Relaxed crystal structures

Nb3Se5Br7 (P21/m), relaxed in r2SCAN+rVV10:
{"group": "P2_1/m", "cell": {"a": 7.716, "b": 13.063, "c": 8.398, "beta": 105.74}, "sites": [["Nb", "2e", 0.1018, 0.25, 0.015], ["Nb", "4f", 0.4807, 0.1063, 0.4432], ["Se", "2e", 0.0782, 0.25, 0.7401], ["Se", "4f", 0.2193, 0.529, 0.3697], ["Se", "4f", 0.3049, 0.0256, 0.6407], ["Br", "2e", 0.2049, 0.25, 0.3706], ["Br", "2e", 0.5523, 0.25, 0.6941], ["Br", "2e", 0.6976, 0.25, 0.3616], ["Br", "4f", 0.1133, 0.6136, 0.9602], ["Br", "4f", 0.3704, 0.1137, 0.0932]]}

AgCu2NbSe4 (P-42m), relaxed in r2SCAN+rVV10:
{"group": "P-42m", "cell": {"a": 5.649, "c": 6.034}, "sites": [["Ag", "1a", 0, 0, 0], ["Cu", "2f", 0.5, 0, 0.5], ["Nb", "1c", 0, 0, 0.5], ["Se", "4n", 0.2566, 0.2566, 0.274]]}

NbSeSCl2 (P-1), relaxed in r2SCAN+rVV10:
{"group": "P-1", "cell": {"a": 6.29, "b": 6.442, "c": 7.3, "alpha": 67.18, "beta": 67.19, "gamma": 60.82}, "sites": [["Nb", "2i", 0.1275, 0.2433, -0.0001], ["Se", "2i", 0.0754, 0.6003, 0.6644], ["S", "2i", 0.2535, 0.4619, 0.1281], ["Cl", "2i", 0.1707, 0.9802, 0.7809], ["Cl", "2i", 0.4155, 0.8526, 0.2197]]}

NbSeSCl2 (C2/m), relaxed in r2SCAN+rVV10:
{"group": "C2/m", "cell": {"a": 6.281, "b": 11.232, "c": 6.882, "beta": 111.6}, "sites": [["Nb", "4g", 0, 0.129, 0], ["Se", "4i", 0.1672, 0, 0.3416], ["S", "4i", 0.345, 0, 0.1274], ["Cl", "8j", 0.2811, 0.2908, 0.2248]]}
